Relaxed structures from a DFT study of an O vacancy near the interface of amorphous Al2O3 on amorphous InGa3Zn2O8

They can include metastable forms and reference structures, such as a clean host or a free molecule. Learned potentials proposed many of the starting structures, and made any amorphous part.

A periodic cell (Al52Ga30In10O157Zn20, charge +1, net moment 1 μB), relaxed in HSE06:
269
Lattice="11 0 0 0 11 0 0 0 25.3497" pbc="T T T"
Ga 8.38 3.975 0.218
O 7.872 9.394 0.194
O 0.249 9.915 0.281
In 2.528 3.951 0.386
O 5.515 7.239 0.424
Zn 7.569 0.337 0.712
Zn 3.535 0.737 0.718
Ga 5.528 5.323 0.926
Ga 3.505 7.446 0.877
Ga 9.561 9.09 0.919
O 3.676 5.551 1.008
O 8.941 5.538 1.084
O 1.545 7.705 1.089
In 10.989 6.213 1.218
O 5.793 3.288 1.254
O 9 2.889 1.573
O 0.335 1.012 1.737
O 2.952 2.378 1.681
Zn 10.957 2.9 1.658
O 3.251 10.171 1.768
Zn 1.426 9.68 1.883
O 8.977 10.567 2.128
O 6.293 0.401 2.194
O 0.745 4.514 2.325
O 9.88 7.813 2.308
Ga 6.051 2.139 2.63
O 5.97 5.638 2.733
Zn 8.28 6.434 2.733
O 3.965 7.862 2.685
O 7.241 8.055 3.011
Ga 10.281 0.407 3.137
Zn 8.726 3.675 3.28
Ga 5.614 7.393 3.38
Ga 2.829 2.069 3.47
Ga 3.844 9.933 3.465
In 7.29 10.049 3.465
O 0.368 9.859 3.583
O 0.939 6.769 3.845
O 7.295 2.489 3.932
O 4.654 2.59 3.853
Zn 4.799 4.638 3.875
Ga 10.69 8.104 3.958
Ga 1.266 4.861 4.066
O 2.878 0.409 4.164
Zn 2.8 7.172 4.192
O 9.997 1.878 4.267
O 8.674 5.271 4.269
O 5.423 9.725 4.363
O 1.755 3.001 4.579
O 3.108 5.261 4.605
O 8.633 10.707 4.935
O 2.953 8.934 4.975
Zn 1.595 10.36 5.111
Ga 8.296 1.546 5.208
O 5.146 7.236 5.171
Ga 5.464 2.495 5.563
O 5.898 4.301 5.588
O 10.005 8.044 5.627
O 0.51 4.74 5.802
Zn 10.686 2.947 5.869
Ga 4.579 8.853 5.974
O 6.618 1.172 6.079
In 7.798 5.008 6.183
Zn 4.78 5.865 6.421
O 8.735 2.885 6.49
In 2.412 3.886 6.521
Zn 10.733 6.365 6.59
O 4.04 2.482 6.738
In 9.104 9.602 6.699
O 0.578 10.316 6.695
O 4.518 10.453 6.969
O 7.085 9.2 7.222
O 0.942 2.499 7.445
Ga 6.288 10.839 7.355
O 9.165 5.749 7.455
O 1.288 7.098 7.503
O 3.58 5.117 7.722
O 6.289 6.015 7.659
Zn 1.486 0.624 7.778
O 4.202 8.062 7.775
Ga 0.838 8.791 7.803
O 8.867 0.291 8.064
Ga 4.437 1.946 8.444
In 8.04 2.229 8.482
O 10.092 8.911 8.501
O 6.12 1.183 8.677
Zn 2.853 6.718 8.698
Ga 3.853 9.803 8.658
In 6.167 7.839 8.771
O 3.148 0.759 8.884
O 2.034 9.553 8.918
Ga 5.463 4.849 8.968
O 7.125 4 9.086
Ga 0.365 2.755 9.225
Zn 8.779 5.136 9.224
O 9.643 3.227 9.522
O 4.484 3.323 9.647
O 5.47 9.715 9.613
O 0.262 0.885 9.694
O 1.61 3.967 9.84
Ga 9.607 10.929 9.763
Ga 9.479 7.931 9.934
O 4.856 6.312 9.969
O 7.764 7.33 9.977
Zn 1.936 0.072 10.378
O 10.049 6.25 10.359
O 8.224 1 10.55
Zn 6.298 0.247 10.551
O 2.097 6.932 10.631
Ga 3.08 3.362 10.831
O 9.793 9.485 11.006
In 0.728 5.426 11.161
O 2.977 9.808 11.352
O 2.451 1.772 11.543
In 9.137 2.572 11.664
Zn 7.854 6.298 11.746
Ga 4.453 6.359 11.773
Ga 2.206 8.284 11.911
O 10.972 3.536 11.976
O 5.342 1.01 12.07
O 3.57 4.667 12.05
O 8.221 4.438 12.165
O 6.092 6.881 12.431
Zn 3.702 0.144 12.54
O 10.317 1.097 12.85
Ga 1.1 1.552 12.841
Ga 9.865 9.09 12.854
O 3.506 7.458 12.983
O 8.514 7.828 12.97
O 0.643 8.317 13.012
O 0.617 5.636 13.279
Ga 6.202 1.839 13.425
O 2 0.078 13.535
O 8.045 2.091 13.63
Ga 6.757 8.218 13.554
O 6.007 3.646 13.698
Al 0.056 4.043 13.686
Zn 4.135 4.128 13.779
Al 7.835 4.065 13.847
O 6.572 10.008 13.799
O 1.297 2.863 14.085
Al 0.72 7.038 14.282
O 9.729 10.012 14.443
Ga 9.46 0.931 14.594
O 9.563 4.014 14.616
O 7.521 5.576 14.817
Al 3.76 7.475 14.821
O 4.232 5.689 15.034
O 5.534 1.334 15.129
O 5.796 7.591 15.109
O 3.398 9.276 15.101
Al 2.04 10.457 15.156
O 2.114 6.761 15.266
O 10.356 7.26 15.34
Al 6.498 10.817 15.329
O 3.325 3.411 15.512
Al 5.902 5.768 15.64
Al 8.8 6.469 15.748
O 8.085 0.353 15.925
O 10.571 1.886 15.902
Al 1.481 2.502 15.852
Al 2.591 5.111 15.902
Al 9.982 8.974 15.939
O 2.321 0.944 16.05
O 0.716 9.629 16.041
O 8.303 8.193 16.096
Al 4.828 2.678 16.171
O 0.9 4.263 16.155
Al 9.886 3.547 16.405
O 5.862 4.102 16.495
O 5.781 9.785 16.543
Al 6.631 8.188 16.742
Al 4.113 9.335 16.736
O 9.058 5.159 16.95
O 8.168 2.849 16.961
O 4.118 7.63 17.033
O 6.753 6.347 17.189
Al 7.389 4.395 17.361
Al 8.056 1.192 17.486
O 2.73 5.298 17.643
O 2.961 10.181 17.645
O 4.397 1.919 17.667
O 1.633 2.502 17.817
Al 1.206 9.592 17.768
Al 2.762 1.006 17.906
O 10.278 9.083 18.106
O 10.397 3.438 18.23
Al 1.27 4.324 18.222
Al 2.97 6.964 18.184
O 1.504 7.944 18.27
O 6.633 0.603 18.374
O 9.457 0.79 18.487
O 6.946 8.507 18.469
O 0.981 0.162 18.605
Al 0.021 1.779 18.555
O 0.223 5.717 18.587
Al 9.574 5.036 18.944
Al 7.344 6.805 18.934
Al 10.843 7.412 18.956
O 7.593 4.742 19.09
O 9.086 6.835 19.088
Al 5.218 1.531 19.21
Al 9.552 10.221 19.336
Al 6.467 10.013 19.374
O 4.816 9.287 19.649
O 3.476 0.92 19.667
O 3.556 6.786 19.826
O 1.991 4.212 20.04
O 6.064 6.408 20.11
O 6.054 2.855 20.165
O 8.046 10.082 20.22
O 0.56 1.849 20.27
Al 1.078 0.103 20.477
Al 6.269 4.659 20.506
O 5.725 0.392 20.644
O 2.232 9.709 20.636
Al 3.892 10.453 20.605
O 9.88 4.702 20.675
O 0.26 7.466 20.686
Al 5.012 7.787 20.68
Al 3.026 5.446 20.819
O 10.532 10.278 20.768
Al 1.404 3.013 21.207
Al 6.729 1.717 21.448
O 4.474 4.58 21.445
Al 0.127 5.797 21.532
Al 1.809 8.08 21.521
O 6.344 8.582 21.626
O 8.346 2.399 21.927
O 1.879 6.21 21.918
Al 7.692 9.596 21.892
O 7.267 4.846 22.03
O 3.705 8.102 21.953
Al 8.958 4.218 22.121
O 2.781 2.373 22.233
O 1.076 0.356 22.276
O 0.523 3.952 22.379
Al 4.237 3.29 22.63
Al 10.69 10.161 22.584
O 3.948 10.743 22.628
O 9.173 9.055 22.72
O 7.284 0.209 22.75
O 5.613 2.149 22.815
O 9.854 5.978 22.798
O 0.895 8.807 23.015
Al 2.51 0.801 23.061
Al 6.595 5.79 23.385
Al 4.05 8.967 23.391
Al 5.583 0.225 23.504
Al 8.621 1.541 23.48
Al 9.312 7.459 23.532
O 10.037 0.522 23.882
O 9.323 3.642 23.915
Al 0.094 3.953 24.045
O 7.598 7.151 23.958
O 5.575 9.472 24.105
O 4.154 3.539 24.37
O 2.981 8.418 24.648
O 2.131 0.545 24.71
O 6.68 4.604 24.795
Al 1.099 8.458 24.773
O 7.539 1.934 24.852
Al 5.759 2.689 24.876
Al 6.633 8.313 24.938
O 5.125 0.999 25.011
O 0.948 5.16 24.978
O 10.321 7.726 24.968
O 0.593 2.606 25.064
Al 0.42 0.768 25.233

A periodic cell (Al52Ga30In10O157Zn20, charge +1, net moment 1 μB), relaxed in HSE06:
269
Lattice="11 0 0 0 11 0 0 0 25.3497" pbc="T T T"
Ga 8.337 3.921 0.202
O 7.881 9.391 0.217
O 5.47 7.091 0.334
O 0.267 9.891 0.265
In 2.478 3.868 0.399
Zn 7.592 0.358 0.725
Zn 3.576 0.682 0.685
Ga 5.482 5.204 0.932
Ga 9.582 9.087 0.93
Ga 3.352 7.279 1.008
O 8.886 5.487 1.115
O 5.8 3.222 1.189
O 3.627 5.426 1.156
In 10.926 6.172 1.239
O 1.469 7.706 1.18
O 8.955 2.855 1.59
O 0.329 0.981 1.732
O 2.965 2.303 1.675
Zn 10.901 2.863 1.665
O 3.265 10.117 1.745
Zn 1.418 9.719 1.885
O 8.978 10.556 2.135
O 6.281 0.381 2.176
O 0.688 4.476 2.346
O 9.837 7.795 2.326
Ga 6.039 2.12 2.609
O 5.952 5.587 2.732
Zn 8.238 6.427 2.733
O 3.929 7.798 2.72
O 7.161 8.047 2.882
Ga 10.279 0.388 3.151
Zn 8.671 3.701 3.264
Ga 5.589 7.338 3.388
In 7.275 10.021 3.446
Ga 2.824 2.032 3.462
Ga 3.836 9.892 3.454
O 0.362 9.839 3.59
O 4.647 2.569 3.84
O 7.277 2.472 3.924
Zn 4.763 4.612 3.881
O 0.917 6.735 3.874
Ga 10.681 8.084 3.958
O 2.869 0.368 4.144
Ga 1.243 4.824 4.072
O 9.995 1.846 4.286
O 8.638 5.279 4.277
Zn 2.763 7.146 4.271
O 5.416 9.695 4.352
O 1.758 2.973 4.572
O 3.088 5.238 4.637
O 8.609 10.679 4.924
O 2.957 8.914 4.992
Zn 1.595 10.339 5.118
Ga 8.283 1.527 5.197
O 5.171 7.215 5.186
Ga 5.462 2.476 5.553
O 5.886 4.283 5.589
O 9.987 8.028 5.623
O 0.496 4.706 5.808
Zn 10.668 2.92 5.886
Ga 4.594 8.84 5.979
O 6.61 1.15 6.071
In 7.784 4.996 6.195
Zn 4.776 5.841 6.431
O 8.716 2.867 6.487
In 2.407 3.867 6.521
Zn 10.728 6.349 6.583
O 4.036 2.465 6.73
In 9.098 9.589 6.698
O 0.569 10.304 6.693
O 4.518 10.442 6.967
O 7.076 9.186 7.217
O 0.941 2.481 7.449
Ga 6.287 10.829 7.361
O 9.166 5.728 7.456
O 1.293 7.09 7.477
O 3.568 5.104 7.725
O 6.289 5.998 7.664
Zn 1.48 0.606 7.785
O 4.205 8.051 7.778
Ga 0.835 8.777 7.799
O 8.861 0.276 8.068
Ga 4.434 1.94 8.438
In 8.041 2.223 8.485
O 10.091 8.888 8.489
O 6.119 1.182 8.673
Zn 2.848 6.708 8.691
Ga 3.852 9.797 8.657
In 6.165 7.83 8.775
O 3.15 0.751 8.884
O 2.029 9.549 8.911
Ga 5.474 4.839 8.983
O 7.135 3.993 9.103
Ga 0.371 2.75 9.229
Zn 8.788 5.131 9.232
O 9.649 3.221 9.523
O 4.487 3.316 9.644
O 5.473 9.716 9.608
O 0.262 0.88 9.696
O 1.613 3.968 9.838
Ga 9.603 10.934 9.77
Ga 9.481 7.928 9.932
O 4.864 6.306 9.972
O 7.767 7.327 9.974
Zn 1.937 0.073 10.381
O 10.056 6.25 10.357
Zn 6.294 0.25 10.552
O 8.222 1.005 10.55
O 2.098 6.936 10.623
Ga 3.085 3.366 10.83
O 9.796 9.487 10.998
In 0.734 5.428 11.163
O 2.983 9.812 11.349
O 2.451 1.777 11.538
In 9.139 2.582 11.665
Zn 7.854 6.308 11.749
Ga 4.459 6.364 11.774
Ga 2.208 8.287 11.905
O 10.98 3.54 11.98
O 3.573 4.671 12.047
O 5.34 1.022 12.067
O 8.23 4.452 12.164
O 6.094 6.9 12.426
Zn 3.701 0.152 12.54
O 10.319 1.107 12.843
Ga 1.101 1.568 12.838
Ga 9.87 9.099 12.85
O 3.506 7.461 12.978
O 8.516 7.842 12.963
O 0.646 8.324 13.006
O 0.622 5.644 13.279
Ga 6.204 1.858 13.416
O 1.998 0.091 13.531
Ga 6.762 8.239 13.548
O 8.047 2.106 13.623
O 6.012 3.666 13.691
Al 0.063 4.052 13.691
Zn 4.138 4.142 13.781
Al 7.843 4.08 13.847
O 6.583 10.03 13.793
O 1.304 2.872 14.089
Al 0.722 7.048 14.28
O 9.739 10.026 14.434
Ga 9.469 0.946 14.589
O 9.568 4.024 14.615
O 7.53 5.595 14.812
Al 3.761 7.486 14.817
O 4.239 5.704 15.033
O 5.543 1.357 15.122
O 5.8 7.611 15.1
O 3.39 9.288 15.087
Al 2.037 10.475 15.154
O 2.117 6.77 15.264
O 10.359 7.278 15.338
Al 6.509 10.843 15.322
O 3.331 3.428 15.511
Al 5.911 5.787 15.635
Al 8.801 6.49 15.752
O 8.102 0.37 15.916
O 10.577 1.898 15.901
Al 1.486 2.51 15.859
Al 2.593 5.122 15.903
Al 9.988 8.994 15.934
O 0.714 9.653 16.045
O 2.329 0.955 16.055
O 8.308 8.219 16.091
Al 4.838 2.698 16.169
O 0.901 4.273 16.155
Al 9.902 3.566 16.408
O 5.875 4.123 16.492
O 5.778 9.81 16.525
Al 6.631 8.217 16.728
Al 4.112 9.356 16.716
O 9.069 5.178 16.949
O 8.184 2.87 16.959
O 4.126 7.653 17.025
O 6.768 6.376 17.177
Al 7.401 4.413 17.361
Al 8.084 1.211 17.478
O 2.731 5.314 17.643
O 2.973 10.19 17.649
O 4.404 1.942 17.661
O 1.641 2.515 17.824
Al 1.211 9.613 17.773
Al 2.778 1.017 17.919
O 10.286 9.105 18.12
O 10.406 3.45 18.237
Al 1.275 4.338 18.236
Al 2.971 6.986 18.171
O 1.503 7.956 18.246
O 6.646 0.636 18.338
O 9.464 0.798 18.506
O 6.94 8.548 18.453
O 1.001 0.177 18.621
Al 0.033 1.791 18.577
O 0.226 5.73 18.603
Al 7.355 6.846 18.915
Al 9.573 5.055 18.953
Al 10.856 7.433 18.96
O 7.601 4.773 19.087
O 9.094 6.862 19.088
Al 5.231 1.572 19.205
Al 6.49 10.082 19.35
Al 9.554 10.226 19.36
O 3.51 0.932 19.667
O 4.874 9.348 19.741
O 3.553 6.828 19.814
O 6.008 2.945 20.149
O 1.993 4.241 20.051
O 6.064 6.45 20.078
O 8.043 10.037 20.243
O 0.576 1.862 20.287
Al 1.097 0.11 20.497
Al 6.267 4.72 20.502
O 5.819 0.487 20.624
O 9.866 4.707 20.682
O 0.286 7.494 20.684
Al 5.022 7.814 20.683
O 2.259 9.714 20.659
Al 3.911 10.506 20.685
Al 3.016 5.497 20.816
O 10.542 10.294 20.785
Al 1.401 3.042 21.224
Al 6.653 1.845 21.473
O 4.468 4.697 21.501
Al 0.125 5.823 21.522
Al 1.834 8.111 21.56
O 6.356 8.483 21.748
O 1.874 6.227 21.936
Al 7.685 9.55 21.912
O 8.319 2.37 21.969
O 7.266 4.91 22.029
O 3.736 8.052 21.988
Al 8.958 4.232 22.147
O 2.771 2.432 22.247
O 1.101 0.359 22.294
O 0.5 3.973 22.389
O 4.018 10.92 22.499
Al 10.715 10.159 22.598
Al 4.202 3.379 22.654
O 9.185 9.056 22.731
O 5.683 2.432 22.843
O 9.86 6.026 22.769
O 7.201 0.105 22.852
Al 2.567 0.807 23.044
O 0.898 8.796 23.048
Al 6.641 5.815 23.419
Al 8.527 1.377 23.451
Al 9.334 7.473 23.539
Al 5.483 10.892 23.532
Al 4.34 8.013 23.596
O 10.021 0.489 23.873
O 9.311 3.767 23.935
O 7.646 7.131 24.032
Al 0.076 3.974 24.057
O 5.482 9.235 24.199
O 4.102 3.553 24.407
O 2.148 0.561 24.7
O 2.951 7.982 24.65
Al 5.755 2.629 24.756
O 6.636 4.601 24.764
Al 1.1 8.372 24.785
O 5.144 0.921 24.913
O 7.572 1.935 24.851
O 0.942 5.159 25.013
O 10.321 7.696 24.994
O 0.56 2.603 25.07
Al 6.681 8.235 25.066
Al 0.433 0.754 25.212

A periodic cell (Al52Ga30In10O157Zn20), relaxed in HSE06:
269
Lattice="11 0 0 0 11 0 0 0 25.3497" pbc="T T T"
Ga 8.328 4.002 0.194
O 7.876 9.377 0.229
O 0.282 9.898 0.263
In 2.503 3.891 0.408
Zn 7.547 0.326 0.7
Zn 3.58 0.683 0.67
O 5.577 7.176 0.662
Ga 9.595 9.094 0.915
Ga 5.527 5.218 0.96
Ga 3.452 7.315 0.977
O 3.671 5.444 1.145
O 8.925 5.532 1.133
O 5.787 3.188 1.189
In 10.969 6.199 1.23
O 1.526 7.722 1.156
O 8.937 2.905 1.571
Zn 10.882 2.89 1.633
O 0.317 1.007 1.719
O 2.962 2.301 1.671
O 3.278 10.121 1.74
Zn 1.437 9.685 1.873
O 8.979 10.549 2.145
O 6.28 0.36 2.187
O 0.714 4.482 2.335
O 9.878 7.812 2.321
Ga 6.041 2.102 2.609
O 3.93 7.814 2.749
O 5.979 5.523 2.786
Zn 8.3 6.436 2.766
Ga 10.291 0.391 3.13
O 7.228 8.015 3.065
Zn 8.649 3.701 3.26
Ga 5.606 7.297 3.338
Ga 2.821 2.023 3.454
Ga 3.845 9.881 3.451
In 7.284 10.017 3.466
O 0.379 9.848 3.584
O 7.277 2.453 3.934
O 4.649 2.55 3.851
Zn 4.761 4.587 3.906
O 0.938 6.737 3.873
Ga 10.707 8.094 3.959
O 2.869 0.363 4.137
Ga 1.247 4.824 4.067
O 10 1.832 4.285
O 8.672 5.256 4.303
Zn 2.789 7.142 4.283
O 5.415 9.745 4.38
O 1.756 2.965 4.57
O 3.089 5.22 4.661
O 2.951 8.918 5.01
O 8.607 10.673 4.958
Zn 1.598 10.343 5.116
Ga 8.297 1.52 5.207
O 5.141 7.216 5.158
Ga 5.468 2.46 5.56
O 5.892 4.265 5.62
O 10.024 8.03 5.63
O 0.508 4.704 5.809
Zn 10.687 2.915 5.864
Ga 4.603 8.846 5.963
O 6.629 1.159 6.106
In 7.794 4.98 6.208
Zn 4.79 5.862 6.426
O 8.741 2.855 6.5
In 2.425 3.871 6.511
Zn 10.736 6.342 6.586
O 4.034 2.45 6.733
In 9.107 9.577 6.71
O 0.581 10.3 6.701
O 4.53 10.436 6.981
O 7.088 9.179 7.236
Ga 6.298 10.821 7.372
O 0.949 2.484 7.451
O 9.177 5.721 7.468
O 1.315 7.069 7.478
O 3.603 5.092 7.736
O 6.298 6.008 7.662
Zn 1.487 0.611 7.772
O 4.215 8.042 7.776
Ga 0.85 8.76 7.788
O 8.862 0.262 8.1
Ga 4.432 1.925 8.442
In 8.041 2.217 8.494
O 10.107 8.845 8.475
O 6.117 1.17 8.691
Zn 2.856 6.698 8.708
Ga 3.858 9.779 8.657
In 6.17 7.826 8.779
O 3.144 0.733 8.876
O 2.038 9.517 8.919
Ga 5.448 4.833 8.957
O 7.121 3.99 9.072
Ga 0.369 2.746 9.224
Zn 8.778 5.13 9.241
O 9.65 3.222 9.544
O 4.479 3.301 9.648
O 5.472 9.705 9.624
O 0.259 0.878 9.705
Ga 9.593 10.954 9.807
O 1.597 3.957 9.865
Ga 9.491 7.917 9.928
O 4.857 6.297 9.972
O 7.773 7.32 9.975
Zn 1.935 0.045 10.365
O 10.053 6.24 10.381
Zn 6.289 0.25 10.561
O 8.214 1.025 10.573
O 2.095 6.907 10.643
Ga 3.079 3.349 10.836
O 9.788 9.483 10.995
In 0.716 5.401 11.21
O 2.983 9.794 11.347
O 2.447 1.747 11.516
In 9.157 2.605 11.691
Zn 7.843 6.315 11.75
Ga 4.444 6.361 11.775
Ga 2.2 8.275 11.907
O 3.576 4.657 12.049
O 5.33 1.018 12.077
O 10.978 3.551 12.075
O 8.189 4.453 12.152
O 6.08 6.91 12.423
Zn 3.688 0.144 12.538
O 10.303 1.064 12.82
Ga 1.081 1.534 12.803
Ga 9.86 9.105 12.853
O 3.499 7.46 12.988
O 8.504 7.848 12.968
O 0.632 8.324 13.001
O 0.662 5.647 13.31
Ga 6.203 1.85 13.423
O 1.985 0.059 13.52
O 8.045 2.1 13.624
Ga 6.749 8.24 13.554
O 6.007 3.657 13.707
Al 0.146 4.061 13.841
Zn 4.133 4.134 13.784
Al 7.835 4.089 13.843
O 6.575 10.032 13.802
O 1.37 2.797 14.047
Al 0.721 7.065 14.289
O 9.724 10.024 14.442
Ga 9.458 0.944 14.582
O 9.54 4.024 14.606
O 7.514 5.605 14.808
Al 3.761 7.497 14.83
O 4.224 5.705 15.029
O 5.537 1.356 15.131
O 5.792 7.613 15.108
O 3.406 9.301 15.097
Al 2.044 10.474 15.153
O 2.113 6.808 15.28
O 10.351 7.285 15.339
Al 6.499 10.84 15.334
O 3.327 3.433 15.518
Al 5.897 5.793 15.639
Al 8.792 6.495 15.745
Al 1.504 2.512 15.823
O 8.091 0.378 15.92
O 10.571 1.91 15.879
O 0.85 4.293 15.895
Al 2.555 5.129 15.864
Al 9.983 8.999 15.946
O 0.713 9.657 16.036
O 2.33 0.957 16.052
O 8.303 8.221 16.097
Al 4.835 2.705 16.171
Al 9.874 3.573 16.39
O 5.866 4.131 16.498
O 5.777 9.802 16.536
Al 6.636 8.217 16.747
Al 4.112 9.352 16.74
O 9.059 5.189 16.945
O 8.174 2.88 16.968
O 4.101 7.64 17.014
O 6.757 6.379 17.183
Al 7.391 4.428 17.371
Al 8.063 1.219 17.481
O 2.65 5.3 17.608
O 2.957 10.197 17.641
O 4.399 1.949 17.661
O 1.635 2.568 17.774
Al 1.204 9.626 17.766
Al 2.773 1.028 17.91
Al 2.929 6.973 18.142
O 10.277 9.127 18.106
O 10.424 3.48 18.208
O 1.478 7.963 18.231
O 6.636 0.632 18.34
Al 1.278 4.338 18.345
O 9.468 0.828 18.481
Al 0.029 1.81 18.543
O 6.938 8.543 18.473
O 0.997 0.21 18.59
O 0.218 5.735 18.622
Al 7.345 6.84 18.935
Al 9.558 5.067 18.971
Al 10.845 7.445 18.97
O 7.604 4.787 19.094
O 9.089 6.874 19.09
Al 5.228 1.569 19.207
Al 9.563 10.262 19.343
Al 6.478 10.069 19.392
O 3.489 0.947 19.66
O 4.818 9.366 19.651
O 3.534 6.802 19.767
O 6.017 2.935 20.147
O 1.99 4.242 20.069
O 6.033 6.441 20.065
O 8.066 10.105 20.224
O 0.58 1.894 20.253
Al 1.099 0.141 20.48
Al 6.233 4.717 20.535
O 5.797 0.477 20.619
Al 5 7.837 20.618
O 2.234 9.737 20.624
O 9.849 4.714 20.699
O 0.288 7.505 20.686
Al 3.897 10.502 20.67
Al 3.018 5.51 20.824
O 10.551 10.315 20.767
Al 1.397 3.037 21.247
Al 6.644 1.831 21.488
O 4.447 4.657 21.461
Al 0.124 5.833 21.538
Al 1.847 8.138 21.552
O 6.364 8.587 21.572
O 1.878 6.247 21.935
O 3.728 8.096 21.915
Al 7.709 9.581 21.885
O 8.303 2.382 21.983
O 7.213 4.944 22.058
O 2.772 2.432 22.244
Al 8.901 4.296 22.176
O 1.096 0.397 22.274
O 0.522 4 22.394
O 4.009 10.925 22.476
Al 10.722 10.17 22.587
Al 4.202 3.377 22.661
O 9.193 9.057 22.715
O 7.188 0.102 22.838
O 5.685 2.448 22.846
O 9.852 6.041 22.768
Al 2.571 0.807 23.037
O 0.927 8.83 23.037
Al 6.448 5.909 23.413
Al 8.515 1.375 23.452
Al 4.42 7.757 23.488
Al 5.459 10.795 23.524
Al 9.306 7.474 23.555
O 10.019 0.485 23.86
O 9.308 3.798 23.941
O 7.638 7.125 24.043
Al 0.075 3.977 24.056
O 5.475 9.138 24.138
O 4.09 3.501 24.415
O 3.009 7.913 24.594
O 2.147 0.559 24.69
Al 5.755 2.592 24.757
O 6.631 4.641 24.8
Al 1.158 8.365 24.76
O 5.157 0.864 24.894
O 7.565 1.913 24.851
O 0.954 5.155 25.012
O 10.35 7.707 24.977
O 0.552 2.602 25.055
Al 6.664 8.212 25.077
Al 0.434 0.757 25.207
